Relaxed structures from a DFT study of B on Si's site next to interstitial O in Si (Fd-3m)

They can include metastable forms, forms that only their symmetry keeps from distorting, and reference structures, such as a clean host or a free molecule. Many lattices were held, and may come from another functional. Learned potentials proposed many of the starting structures, and made any amorphous part.

A supercell with the defect (1 B, 1 O and 215 Si atoms, charge -1), relaxed in r2SCAN:
217
Lattice="16.3327 0 0 0 0 16.3327 0 -16.3327 0" pbc="T T T"
Si 6.122 -15.654 0.68
Si 11.587 -15.684 0.72
Si 3.372 -12.961 0.673
Si 8.848 -12.934 0.687
Si 14.269 -12.913 0.702
Si 0.675 -10.206 0.683
Si 6.116 -10.206 0.68
Si 11.562 -10.192 0.685
Si 3.379 -7.463 0.681
Si 8.864 -7.461 0.677
Si 14.294 -7.463 0.677
Si 6.123 -4.761 0.679
Si 0.621 -4.68 0.672
Si 11.631 -4.699 0.66
Si 3.382 -2.042 0.659
Si 8.854 -2.04 0.682
Si 0.573 -15.634 0.755
B 14.184 -1.988 0.788
Si 15.479 -3.206 1.885
Si 4.755 -14.296 2.039
Si 2.034 -11.574 2.04
Si 7.482 -11.569 2.043
Si 4.749 -8.835 2.037
Si 10.206 -8.831 2.045
Si 15.648 -8.835 2.038
Si 1.998 -6.074 2.021
Si 7.487 -6.119 2.041
Si 12.933 -6.097 2.038
Si 4.75 -3.392 2.032
Si 10.224 -3.398 2.041
Si 13.004 -0.805 1.967
Si 2.002 -0.681 2.03
Si 7.487 -0.681 2.04
Si 10.213 -14.303 2.051
Si 15.618 -14.245 2.108
Si 12.918 -11.548 2.054
Si 14.311 -4.7 3.341
Si 3.388 -15.666 3.388
Si 8.84 -15.651 3.409
Si 14.251 -15.684 3.384
Si 0.67 -12.903 3.433
Si 6.117 -12.932 3.401
Si 11.563 -12.928 3.408
Si 3.398 -10.209 3.397
Si 8.845 -10.204 3.402
Si 14.286 -10.192 3.409
Si 0.677 -7.468 3.392
Si 6.122 -7.484 3.397
Si 11.575 -7.47 3.397
Si 3.387 -4.755 3.393
Si 8.854 -4.759 3.395
Si 0.618 -2.048 3.355
Si 6.121 -2.042 3.398
Si 11.577 -2.021 3.394
Si 15.643 -6.088 4.727
Si 2.006 -3.392 4.729
Si 12.929 -3.399 4.747
Si 2.038 -14.294 4.76
Si 7.479 -14.29 4.766
Si 12.921 -14.304 4.758
Si 4.759 -11.568 4.762
Si 10.205 -11.565 4.766
Si 15.643 -11.551 4.779
Si 2.034 -8.841 4.75
Si 7.483 -8.844 4.762
Si 12.926 -8.831 4.765
Si 4.758 -6.118 4.75
Si 10.209 -6.12 4.762
Si 7.491 -3.401 4.756
Si 4.757 -0.68 4.757
Si 10.213 -0.678 4.759
Si 15.645 -0.67 4.754
Si 0.675 -15.653 6.123
Si 6.119 -15.656 6.125
Si 11.562 -15.651 6.131
Si 3.4 -12.935 6.122
Si 8.844 -12.93 6.128
Si 14.285 -12.935 6.123
Si 0.68 -10.204 6.124
Si 6.124 -10.21 6.123
Si 11.57 -10.204 6.126
Si 3.405 -7.49 6.112
Si 8.849 -7.484 6.123
Si 14.294 -7.462 6.108
Si 0.677 -4.762 6.114
Si 6.129 -4.765 6.112
Si 11.575 -4.759 6.119
Si 3.384 -2.045 6.103
Si 8.857 -2.041 6.115
Si 14.289 -2.04 6.117
Si 4.759 -14.294 7.488
Si 10.206 -14.29 7.492
Si 15.651 -14.291 7.486
Si 2.038 -11.574 7.483
Si 7.484 -11.569 7.487
Si 12.928 -11.569 7.49
Si 15.645 -8.851 7.466
Si 4.763 -8.848 7.482
Si 10.209 -8.844 7.488
Si 2.041 -6.132 7.467
Si 7.489 -6.123 7.483
Si 12.931 -6.119 7.484
Si 4.765 -3.402 7.461
Si 10.216 -3.401 7.481
Si 15.65 -3.402 7.48
Si 2.04 -0.682 7.481
Si 7.5 -0.681 7.472
Si 12.931 -0.681 7.485
Si 14.292 -15.655 8.85
Si 6.123 -12.935 8.848
Si 3.406 -10.219 8.84
Si 8.849 -10.21 8.848
Si 0.685 -7.515 8.817
Si 6.13 -7.49 8.842
Si 11.574 -7.483 8.849
Si 3.416 -4.777 8.82
Si 8.859 -4.765 8.843
Si 14.292 -4.761 8.848
Si 0.682 -2.046 8.843
Si 6.148 -2.05 8.823
Si 3.398 -15.657 8.851
Si 8.847 -15.656 8.852
Si 0.678 -12.933 8.851
Si 11.57 -12.932 8.854
Si 14.291 -10.207 8.855
Si 11.573 -2.042 8.85
Si 2.029 -14.3 10.221
Si 7.484 -14.294 10.212
Si 12.932 -14.296 10.217
Si 4.763 -11.576 10.209
Si 10.209 -11.569 10.212
Si 15.646 -11.582 10.223
Si 2.043 -8.864 10.197
Si 7.49 -8.848 10.208
Si 12.934 -8.835 10.223
Si 15.653 -6.17 10.163
Si 4.772 -6.131 10.2
Si 10.221 -6.118 10.214
Si 2.058 -3.421 10.178
Si 7.509 -3.402 10.207
Si 12.94 -3.392 10.222
Si 4.795 -0.687 10.176
Si 10.214 -0.68 10.214
Si 15.654 -0.686 10.209
Si 0.712 -4.847 11.488
Si 3.456 -2.07 11.515
Si 0.674 -15.672 11.59
Si 6.121 -15.657 11.574
Si 11.584 -15.666 11.584
Si 14.298 -12.961 11.6
Si 3.397 -12.935 11.574
Si 8.849 -12.935 11.571
Si 0.678 -10.213 11.572
Si 6.131 -10.219 11.566
Si 11.574 -10.209 11.573
Si 3.418 -7.513 11.554
Si 8.859 -7.489 11.567
Si 14.291 -7.463 11.592
Si 6.15 -4.777 11.556
Si 11.579 -4.755 11.584
Si 8.869 -2.045 11.588
Si 14.314 -2.043 11.591
Si 15.69 -3.516 12.824
Si 4.75 -14.299 12.942
Si 10.211 -14.294 12.933
Si 2.032 -11.578 12.939
Si 7.489 -11.573 12.933
Si 12.931 -11.573 12.937
Si 4.775 -8.864 12.929
Si 10.221 -8.84 12.937
Si 15.652 -8.845 12.933
Si 2.061 -6.16 12.91
Si 7.504 -6.132 12.931
Si 4.793 -3.421 12.914
Si 2.112 -0.71 12.86
Si 7.49 -0.681 12.932
Si 15.635 -14.34 12.993
Si 12.951 -6.073 12.973
Si 10.242 -3.392 12.966
Si 12.942 -0.68 12.97
Si 0.899 -2.297 14.069
Si 3.382 -15.672 14.297
Si 8.848 -15.653 14.297
Si 0.667 -12.94 14.304
Si 6.12 -12.933 14.294
Si 11.536 -12.901 14.301
Si 3.399 -10.213 14.294
Si 8.847 -10.202 14.292
Si 14.289 -10.206 14.296
Si 0.68 -7.483 14.292
Si 6.153 -7.513 14.287
Si 11.58 -7.467 14.294
Si 3.479 -4.844 14.26
Si 8.858 -4.761 14.295
Si 14.301 -4.679 14.349
Si 6.128 -2.046 14.29
Si 14.213 -15.63 14.401
Si 11.616 -2.048 14.354
O 16.219 -1.534 15.058
Si 15.66 -6.1 15.644
Si 2.143 -3.511 15.616
Si 4.762 -0.686 15.65
Si 1.979 -14.34 15.669
Si 7.485 -14.291 15.654
Si 12.859 -14.241 15.686
Si 4.748 -11.582 15.658
Si 15.641 -11.57 15.663
Si 10.191 -11.549 15.661
Si 2.039 -8.845 15.652
Si 7.504 -8.849 15.659
Si 12.933 -8.835 15.656
Si 4.805 -6.168 15.651
Si 10.244 -6.087 15.661
Si 7.492 -3.402 15.654
Si 10.218 -0.67 15.659
Si 13.087 -3.206 15.825
Si 15.267 -0.661 16.034
